Relaxed crystal structures

Fe8Al2Si (R-3m), relaxed in r2SCAN:
{"group": "R-3m", "cell": {"a": 4.055, "c": 27.312}, "sites": [["Si", "3a", 0, 0, 0], ["Fe", "6c", 0, 0, 0.0882], ["Fe", "6c", 0, 0, 0.1775], ["Fe", "6c", 0, 0, 0.2727], ["Fe", "6c", 0, 0, 0.3611], ["Al", "6c", 0, 0, 0.4516]]}
